Relaxed structures: P42/mnm CoGa3(111) on F-43m ZnTe(111)B

1 cell of CoGa3(111) on 4 of ZnTe(111)B, with [1-10] along [10-1]; the film is strained by −1.2% and −3.3% in the plane and +1.6% along its normal. The learned potential PET-MAD placed the film on the substrate, for up to three pairs of terminations. DFT then relaxed up to 6 Å on each side of the interface, with the rest of the substrate held and the rest of the film rigid, and the same atoms of each slab alone.

The interface (16 Co, 48 Ga, 28 Te and 28 Zn atoms), relaxed in r2SCAN+rVV10:
120
Lattice="8.606 0 0 -4.303 7.453 0 0 0 51.2" pbc="T T F"
Te -0.002 0.243 6.807
Zn 4.298 2.672 6.774
Te -1.947 3.61 6.803
Te 1.938 3.608 6.802
Zn -2.308 6.126 6.773
Zn 2.311 6.12 6.772
Te 4.305 0.005 6.861
Zn -2.14 3.726 9.449
Zn 2.144 3.726 9.448
Zn 0.003 0.014 9.451
Zn 4.305 0.005 9.535
Te 4.303 4.972 10.346
Te 2.147 1.25 10.378
Te 6.461 1.249 10.376
Te 0 4.966 10.377
Zn 2.152 1.242 13
Zn 6.455 1.242 13
Zn 0 4.969 13
Zn 4.303 4.969 13
Te 0 2.484 13.878
Te 4.303 2.484 13.878
Te -2.151 6.211 13.878
Te 2.152 6.211 13.878
Zn 0 2.484 16.513
Zn 4.303 2.484 16.513
Zn -2.151 6.211 16.513
Zn 2.152 6.211 16.513
Te 0 0 17.392
Te 4.303 0 17.392
Te -2.151 3.726 17.392
Te 2.151 3.726 17.392
Zn 0 0 20.027
Zn 4.303 0 20.027
Zn -2.151 3.726 20.027
Zn 2.151 3.726 20.027
Te 2.152 1.242 20.905
Te 6.455 1.242 20.905
Te 0 4.969 20.905
Te 4.303 4.969 20.905
Zn 2.152 1.242 23.54
Zn 6.455 1.242 23.54
Zn 0 4.969 23.54
Zn 4.303 4.969 23.54
Te 0.001 2.471 24.312
Te 4.306 2.455 24.409
Te -2.137 6.233 24.478
Te 2.144 6.234 24.462
Zn -0.005 2.398 26.901
Zn 4.278 2.371 27.054
Zn 2.071 6.324 27.122
Zn -2.064 6.35 27.151
Te -2.152 3.734 27.675
Te 2.124 3.736 27.682
Te 8.602 0.003 28.031
Te 4.327 0.028 28.34
Ga -1.788 3.127 30.218
Zn 2.05 3.12 30.186
Ga 0.108 1.548 30.307
Co 0.093 7.332 31.082
Ga -1.269 5.487 31.193
Ga 1.492 5.467 31.151
Ga 4.389 2.258 31.407
Ga 2.2 0.663 31.516
Ga 6.587 0.599 31.565
Co 3.051 4.085 32.138
Co 5.755 4.083 32.105
Ga 4.403 6.015 32.092
Co 0.086 0.796 32.701
Ga 1.436 2.748 33.036
Ga -1.289 2.71 33.072
Ga 0.088 7.124 33.521
Ga -2.037 5.322 33.846
Ga 2.228 5.329 33.851
Ga 4.409 3.513 33.997
Ga 1.449 0.327 34.57
Ga 7.357 0.323 34.609
Co 0.099 2.278 34.985
Ga 0.092 4.555 35.434
Co -1.237 6.529 35.641
Co 1.418 6.525 35.642
Ga 2.236 2.786 35.707
Ga 6.566 2.822 35.701
Ga 4.403 1.034 35.819
Co 4.4 3.28 36.343
Ga 3.057 5.225 36.632
Ga -2.929 5.261 36.605
Ga 0.082 1.966 37.306
Ga 2.257 0.262 37.487
Ga 6.545 0.265 37.486
Ga 0.116 5.998 37.657
Ga 5.743 2.76 38.338
Ga 3.116 2.73 38.356
Co 4.404 4.703 38.623
Ga 4.412 6.945 39.111
Ga -2.042 5.202 39.245
Co 1.444 1.446 39.304
Co 7.37 1.44 39.309
Ga 2.248 5.194 39.255
Ga 0.103 3.398 39.56
Co 0.101 5.687 39.952
Ga 3.052 0.171 40.432
Ga 5.746 0.181 40.426
Ga 4.409 4.42 40.97
Ga 2.266 2.611 41.143
Ga 6.558 2.603 41.157
Ga 0.11 0.867 41.336
Ga -1.266 5.165 41.838
Ga 1.479 5.171 41.828
Co 0.102 7.062 42.343
Co 3.074 3.871 42.886
Co 5.734 3.871 42.89
Ga 4.404 1.885 42.992
Ga 4.402 5.774 43.513
Ga -1.964 7.414 43.477
Ga 2.163 7.421 43.471
Co 0.098 0.658 43.593
Ga -1.264 2.493 43.843
Ga 1.46 2.493 43.822
Ga 1.389 5.091 44.428
Ga -1.221 5.088 44.452

The slab of F-43m ZnTe(111)B alone (28 Te and 28 Zn atoms), relaxed in r2SCAN+rVV10:
56
Lattice="8.606 0 0 -4.303 7.453 0 0 0 34.56" pbc="T T F"
Zn 4.298 2.672 6.535
Zn -2.308 6.126 6.534
Zn 2.311 6.12 6.533
Te 4.305 0.005 6.622
Te -0.002 0.243 6.568
Te -1.947 3.61 6.564
Te 1.938 3.608 6.563
Zn 0.003 0.014 9.212
Zn -2.14 3.726 9.21
Zn 2.144 3.726 9.209
Zn 4.305 0.005 9.297
Te 2.147 1.25 10.139
Te 6.461 1.249 10.137
Te 0 4.966 10.138
Te 4.303 4.972 10.107
Zn 2.152 1.242 12.761
Zn 6.455 1.242 12.761
Zn 0 4.969 12.761
Zn 4.303 4.969 12.761
Te 0 2.484 13.64
Te 4.303 2.484 13.64
Te -2.151 6.211 13.64
Te 2.152 6.211 13.64
Zn 0 2.484 16.275
Zn 4.303 2.484 16.275
Zn -2.151 6.211 16.275
Zn 2.152 6.211 16.275
Te 0 0 17.153
Te 4.303 0 17.153
Te -2.151 3.726 17.153
Te 2.151 3.726 17.153
Zn 0 0 19.788
Zn 4.303 0 19.788
Zn -2.151 3.726 19.788
Zn 2.151 3.726 19.788
Te 2.152 1.242 20.666
Te 6.455 1.242 20.666
Te 0 4.969 20.666
Te 4.303 4.969 20.666
Zn 2.152 1.242 23.301
Zn 6.455 1.242 23.301
Zn 0 4.969 23.301
Zn 4.303 4.969 23.301
Te 2.153 6.21 24.099
Te -0.007 2.487 24.206
Te 4.311 2.486 24.205
Te -2.15 6.202 24.205
Zn 2.148 6.211 26.664
Zn -0.171 2.579 26.86
Zn 4.457 2.581 26.86
Zn -2.16 6.024 26.86
Zn 2.154 1.238 27.29
Te 2.14 3.781 27.868
Te 0.059 7.415 27.867
Te 4.249 7.429 27.869
Te 6.448 3.726 28.023

The strained slab of P42/mnm CoGa3(111) alone (16 Co and 48 Ga atoms), relaxed in r2SCAN+rVV10:
64
Lattice="8.606 0 0 -4.303 7.453 0 0 0 28" pbc="T T F"
Ga 1.396 2.901 7.046
Ga -1.178 2.918 7.1
Ga -1.27 5.512 7.65
Ga 1.473 5.493 7.636
Ga 4.42 2.211 7.946
Co 0.109 7.325 7.89
Ga 2.194 0.592 7.95
Ga 6.63 0.554 8.001
Ga 4.412 6.051 8.467
Co 3.06 4.085 8.585
Co 5.758 4.095 8.586
Co 0.105 0.863 9.135
Ga 1.47 2.78 9.636
Ga -1.28 2.763 9.652
Ga 0.106 7.12 10.143
Ga -2.068 5.383 10.305
Ga 2.248 5.381 10.291
Ga 4.407 3.553 10.489
Ga 1.452 0.349 11.047
Ga 7.371 0.341 11.064
Co 0.109 2.278 11.529
Ga 0.099 4.564 11.947
Ga 2.257 2.778 12.22
Ga 6.567 2.804 12.214
Co -1.241 6.53 12.153
Co 1.445 6.529 12.151
Ga 4.413 1.011 12.466
Co 4.412 3.277 12.862
Ga -2.917 5.258 13.125
Ga 3.069 5.221 13.152
Ga 0.094 1.963 13.825
Ga 2.269 0.259 14.007
Ga 6.557 0.262 14.006
Ga 0.128 5.995 14.176
Ga 3.128 2.727 14.875
Ga 5.754 2.756 14.857
Co 4.416 4.7 15.142
Ga 4.424 6.941 15.63
Co 1.456 1.443 15.823
Co 7.382 1.437 15.829
Ga -2.03 5.199 15.764
Ga 2.26 5.191 15.775
Ga 0.115 3.395 16.079
Co 0.113 5.684 16.471
Ga 5.758 0.178 16.945
Ga 3.064 0.168 16.952
Ga 4.421 4.417 17.489
Ga 2.278 2.608 17.662
Ga 6.569 2.6 17.676
Ga 0.122 0.863 17.855
Ga 1.491 5.168 18.348
Ga -1.254 5.162 18.358
Co 0.114 7.059 18.863
Co 3.086 3.868 19.405
Co 5.746 3.868 19.409
Ga 4.415 1.882 19.512
Ga 4.414 5.771 20.032
Ga -1.952 7.411 19.996
Ga 2.175 7.418 19.99
Co 0.11 0.654 20.112
Ga 1.472 2.49 20.342
Ga -1.252 2.49 20.363
Ga 1.401 5.088 20.948
Ga -1.209 5.084 20.971

The interface (16 Co, 48 Ga, 28 Te and 28 Zn atoms), relaxed in r2SCAN+rVV10:
120
Lattice="8.606 0 0 -4.303 7.453 0 0 0 51.2" pbc="T T F"
Zn 4.298 2.672 6.649
Zn -2.308 6.126 6.648
Zn 2.311 6.12 6.647
Te 4.305 0.005 6.736
Te -0.002 0.243 6.682
Te -1.947 3.61 6.678
Te 1.938 3.608 6.677
Zn 0.003 0.014 9.326
Zn -2.14 3.726 9.324
Zn 2.144 3.726 9.323
Zn 4.305 0.005 9.41
Te 4.303 4.972 10.221
Te 2.147 1.25 10.253
Te 6.461 1.249 10.251
Te 0 4.966 10.252
Zn 2.152 1.242 12.875
Zn 6.455 1.242 12.875
Zn 0 4.969 12.875
Zn 4.303 4.969 12.875
Te 0 2.484 13.753
Te 4.303 2.484 13.753
Te -2.151 6.211 13.753
Te 2.152 6.211 13.753
Zn 0 2.484 16.388
Zn 4.303 2.484 16.388
Zn -2.151 6.211 16.388
Zn 2.152 6.211 16.388
Te 0 0 17.267
Te 4.303 0 17.267
Te -2.151 3.726 17.267
Te 2.151 3.726 17.267
Zn 0 0 19.902
Zn 4.303 0 19.902
Zn -2.151 3.726 19.902
Zn 2.151 3.726 19.902
Te 2.152 1.242 20.78
Te 6.455 1.242 20.78
Te 0 4.969 20.78
Te 4.303 4.969 20.78
Zn 2.152 1.242 23.415
Zn 6.455 1.242 23.415
Zn 0 4.969 23.415
Zn 4.303 4.969 23.415
Te 2.158 6.24 24.213
Te -0.016 2.475 24.276
Te 4.32 2.489 24.254
Te -2.153 6.19 24.407
Zn 2.186 6.395 26.811
Zn -0.048 2.405 26.901
Zn 4.429 2.494 26.87
Zn -2.199 6.122 27.118
Te 2.164 3.794 27.412
Te 4.3 0.05 27.796
Te -0.009 0.015 27.993
Te 6.497 3.586 28.079
Zn 1.685 4.89 29.637
Ga 5.334 0.564 30.357
Co 6.329 2.773 30.595
Ga 3.994 2.942 30.688
Ga -0.527 1.044 30.778
Ga -2.761 5.029 31.119
Ga -0.236 3.869 31.157
Co 0.856 6.036 31.548
Co 2.133 3.772 31.682
Ga 3.186 5.888 31.675
Ga 1.716 1.642 32.202
Ga -1.164 6.842 32.187
Co -3.511 6.982 32.175
Ga 6.276 2.717 33.001
Ga 5.792 0.006 33.22
Ga 3.656 3.668 33.343
Ga 0.969 4.686 33.499
Ga -0.242 0.484 34.059
Ga -3.136 5.601 34.05
Co 2.122 0.318 34.374
Ga 4.08 1.436 34.85
Ga 1.504 2.462 34.997
Ga -0.648 6.187 35.044
Co 6.453 1.284 35.067
Co 5.114 3.574 35.116
Ga -1.123 3.422 35.249
Co 0.81 4.54 35.83
Ga 3.183 4.435 36.032
Ga 1.842 6.685 36.059
Ga 1.836 0.18 36.732
Ga 7.897 1.185 36.912
Ga 5.75 4.897 36.914
Ga 5.345 2.166 37.083
Ga 1.05 3.127 37.764
Ga -0.288 5.387 37.782
Co 2.063 5.258 38.049
Ga 4.009 6.372 38.537
Co 0.727 1.062 38.741
Ga 3.555 3.641 38.738
Co -2.229 6.212 38.728
Ga 1.4 7.362 38.739
Ga 3.092 0.905 38.932
Co 5.059 2.024 39.424
Ga 7.41 1.83 39.817
Ga 6.06 4.163 39.815
Ga 1.823 5.121 40.37
Ga -0.799 6.076 40.545
Ga 1.326 2.366 40.561
Ga -3.335 7.104 40.735
Ga 5.297 0.602 41.405
Ga 3.945 2.941 41.408
Co 6.285 2.735 41.762
Co 1.984 3.734 42.272
Ga -0.381 3.857 42.343
Co 0.7 5.962 42.271
Ga 7.712 1.153 42.806
Ga 5.626 4.763 42.802
Ga 3.079 5.847 42.763
Co -3.519 7.013 42.992
Ga -1.227 6.821 43.24
Ga 1.755 1.642 43.26
Ga 5.322 2.171 43.93
Ga 3.356 3.608 44.333
Ga 1.277 7.204 44.336
Ga 1.008 4.652 44.585

The strained slab of P42/mnm CoGa3(111) alone (16 Co and 48 Ga atoms), relaxed in r2SCAN+rVV10:
64
Lattice="8.606 0 0 -4.303 7.453 0 0 0 28" pbc="T T F"
Ga 5.462 0.669 6.994
Ga 4.084 3.099 6.989
Co 6.367 2.783 7.242
Ga -0.183 3.988 7.299
Ga -0.492 1.253 7.418
Ga -2.701 5.065 7.452
Ga 3.24 5.949 7.741
Co 2.152 3.887 7.964
Co 0.909 6.054 7.96
Co -3.481 7.052 8.513
Ga 1.85 1.717 8.579
Ga -1.128 6.864 8.572
Ga 6.245 2.731 9.483
Ga 5.885 0.006 9.62
Ga 3.701 3.75 9.626
Ga 1.003 4.675 9.834
Ga -0.22 0.539 10.426
Ga -3.168 5.653 10.398
Co 2.13 0.348 10.742
Ga 4.079 1.468 11.239
Ga 1.51 2.458 11.424
Ga -0.666 6.203 11.421
Co 6.453 1.301 11.478
Co 5.11 3.612 11.481
Ga -1.151 3.421 11.798
Co 0.805 4.555 12.153
Ga 3.171 4.442 12.422
Ga 1.829 6.692 12.449
Ga 1.823 0.187 13.123
Ga 7.884 1.192 13.303
Ga 5.737 4.904 13.304
Ga 5.332 2.173 13.474
Ga 1.037 3.134 14.155
Ga -0.301 5.394 14.173
Co 2.051 5.265 14.44
Ga 3.996 6.379 14.928
Co 0.715 1.069 15.132
Ga 3.543 3.648 15.129
Co -2.242 6.219 15.118
Ga 1.387 7.369 15.13
Ga 3.079 0.912 15.323
Co 5.047 2.031 15.815
Ga 7.397 1.837 16.208
Ga 6.047 4.17 16.206
Ga 1.81 5.128 16.761
Ga -0.812 6.083 16.936
Ga 1.314 2.373 16.952
Ga -3.348 7.111 17.126
Ga 5.284 0.609 17.796
Ga 3.932 2.948 17.799
Co 6.272 2.742 18.153
Co 1.971 3.741 18.662
Ga -0.394 3.864 18.734
Co 0.687 5.969 18.662
Ga 7.699 1.161 19.197
Ga 5.614 4.77 19.193
Ga 3.066 5.854 19.154
Co -3.532 7.02 19.383
Ga -1.24 6.828 19.631
Ga 1.742 1.649 19.651
Ga 5.309 2.178 20.321
Ga 3.343 3.615 20.724
Ga 1.264 7.211 20.727
Ga 0.996 4.659 20.976

The interface (16 Co, 48 Ga, 28 Te and 28 Zn atoms), relaxed in r2SCAN+rVV10:
120
Lattice="8.606 0 0 -4.303 7.453 0 0 0 51.2" pbc="T T F"
Te -0.002 0.243 6.833
Zn 4.298 2.672 6.8
Te -1.947 3.61 6.829
Te 1.938 3.608 6.828
Zn -2.308 6.126 6.799
Zn 2.311 6.12 6.798
Te 4.305 0.005 6.887
Zn 0.003 0.014 9.477
Zn -2.14 3.726 9.476
Zn 2.144 3.726 9.475
Zn 4.305 0.005 9.562
Te 2.147 1.25 10.404
Te 6.461 1.249 10.403
Te 0 4.966 10.403
Te 4.303 4.972 10.372
Zn 2.152 1.242 13.026
Zn 6.455 1.242 13.026
Zn 0 4.969 13.026
Zn 4.303 4.969 13.026
Te 0 2.484 13.905
Te 4.303 2.484 13.905
Te -2.151 6.211 13.905
Te 2.152 6.211 13.905
Zn 0 2.484 16.54
Zn 4.303 2.484 16.54
Zn -2.151 6.211 16.54
Zn 2.152 6.211 16.54
Te 0 0 17.418
Te 4.303 0 17.418
Te -2.151 3.726 17.418
Te 2.151 3.726 17.418
Zn 0 0 20.053
Zn 4.303 0 20.053
Zn -2.151 3.726 20.053
Zn 2.151 3.726 20.053
Te 2.152 1.242 20.931
Te 6.455 1.242 20.931
Te 0 4.969 20.931
Te 4.303 4.969 20.931
Zn 2.152 1.242 23.566
Zn 6.455 1.242 23.566
Zn 0 4.969 23.566
Zn 4.303 4.969 23.566
Te -0.007 2.479 24.419
Te 4.32 2.467 24.406
Te 2.147 6.231 24.421
Te -2.151 6.211 24.509
Zn 4.373 2.408 27.025
Zn -0.022 2.476 27.047
Zn 2.114 6.319 27.047
Zn -2.195 6.197 27.174
Te 2.188 3.745 27.658
Te 8.568 0.051 28.029
Te 6.474 3.682 28.012
Te -0.035 7.445 28.129
Zn 2.697 3.924 30.132
Ga 5.632 2.993 30.587
Ga 3.198 7.254 30.616
Ga 5.184 0.582 30.743
Ga 4.717 5.288 30.791
Ga 0.547 1.376 31.771
Ga -0.741 3.639 31.755
Co 1.516 3.424 32.05
Ga 0.964 5.658 32.137
Ga 3.152 1.812 32.158
Co 5.873 4.378 32.692
Ga -1.742 6.522 32.703
Co 4.511 6.714 32.7
Ga 3.374 4.495 32.939
Co 4.521 0.193 33.156
Ga 5.486 2.316 33.605
Ga 2.533 7.403 33.621
Ga 1.347 3.332 34.332
Ga 0.852 0.67 34.425
Ga -1.205 4.233 34.428
Ga 4.943 5.409 34.709
Ga 3.42 1.07 35.22
Ga 0.453 6.236 35.203
Co 5.76 0.913 35.575
Ga -0.876 2.044 36.123
Co 1.526 1.893 36.29
Ga 5.154 3.043 36.301
Co 0.179 4.196 36.303
Ga 3.007 6.775 36.3
Ga 2.544 4.039 36.494
Co 4.497 5.149 36.984
Ga -1.756 5.034 37.246
Ga -3.097 7.284 37.273
Ga 5.503 0.778 37.947
Ga 2.958 1.784 38.127
Ga 0.811 5.496 38.128
Ga 0.405 2.765 38.298
Ga 4.717 3.726 38.978
Ga 3.378 5.986 38.996
Co -2.876 5.857 39.264
Ga -0.928 6.981 39.71
Co 4.398 1.656 39.929
Co 1.432 6.804 39.922
Ga 0.758 0.504 39.997
Ga -1.384 4.228 39.986
Ga 6.772 1.485 40.183
Co 0.118 2.616 40.645
Ga 2.474 2.419 41.006
Ga 1.107 4.761 41.01
Ga -3.103 5.72 41.567
Ga 5.021 2.939 41.767
Ga 2.859 6.684 41.754
Ga 4.58 0.217 41.944
Ga 0.361 1.231 42.787
Ga -0.961 3.519 42.793
Co 1.39 3.353 42.918
Co 5.624 4.346 43.447
Co 4.367 6.522 43.447
Ga 3.295 4.452 43.639
Ga 2.727 1.714 43.95
Ga 0.634 5.331 43.951
Ga -1.919 6.411 44.094
Co 4.437 0.147 44.215
Ga 5.393 2.276 44.424
Ga 2.454 7.366 44.4

The strained slab of P42/mnm CoGa3(111) alone (16 Co and 48 Ga atoms), relaxed in r2SCAN+rVV10:
64
Lattice="8.606 0 0 -4.303 7.453 0 0 0 28" pbc="T T F"
Ga -3.063 5.732 7.09
Ga 3.166 6.645 7.246
Ga 5.114 3.224 7.266
Ga 5.718 0.871 7.658
Ga 0.411 1.305 8.361
Ga -0.87 3.556 8.363
Co 1.422 3.366 8.602
Ga 3.101 1.769 8.707
Ga 0.883 5.63 8.682
Ga 3.406 4.527 8.956
Co 5.807 4.398 9.32
Ga -1.708 6.517 9.316
Co 4.533 6.659 9.301
Co 4.548 0.204 9.764
Ga 5.503 2.327 10.198
Ga 2.565 7.4 10.188
Ga 1.281 3.293 10.856
Ga 0.917 0.578 11.016
Ga -1.257 4.309 11.026
Ga 4.718 5.281 11.229
Ga 3.431 1.089 11.779
Ga 0.478 6.226 11.76
Co 5.768 0.908 12.158
Ga -0.867 2.042 12.635
Co 1.513 1.883 12.859
Ga 5.141 3.033 12.87
Co 0.166 4.186 12.872
Ga 2.994 6.765 12.869
Ga 2.531 4.029 13.064
Co 4.484 5.139 13.553
Ga -1.769 5.024 13.815
Ga -3.11 7.274 13.842
Ga 5.489 0.768 14.516
Ga 2.945 1.774 14.696
Ga 0.798 5.486 14.697
Ga 0.392 2.755 14.867
Ga 4.704 3.716 15.548
Ga 3.365 5.976 15.566
Co -2.889 5.847 15.833
Ga -0.941 6.971 16.279
Co 4.385 1.646 16.498
Co 1.419 6.794 16.491
Ga 0.745 0.494 16.566
Ga -1.397 4.218 16.555
Ga 6.759 1.475 16.752
Co 0.104 2.606 17.215
Ga 2.461 2.409 17.575
Ga 1.094 4.752 17.579
Ga -3.116 5.71 18.136
Ga 5.008 2.929 18.336
Ga 2.846 6.674 18.323
Ga 4.567 0.207 18.513
Ga 0.348 1.222 19.357
Ga -0.973 3.509 19.362
Co 1.377 3.344 19.488
Co 5.61 4.336 20.017
Co 4.354 6.512 20.016
Ga 3.282 4.442 20.208
Ga 2.714 1.704 20.519
Ga 0.621 5.321 20.521
Ga -1.932 6.401 20.663
Co 4.424 0.137 20.784
Ga 5.38 2.266 20.993
Ga 2.442 7.356 20.969
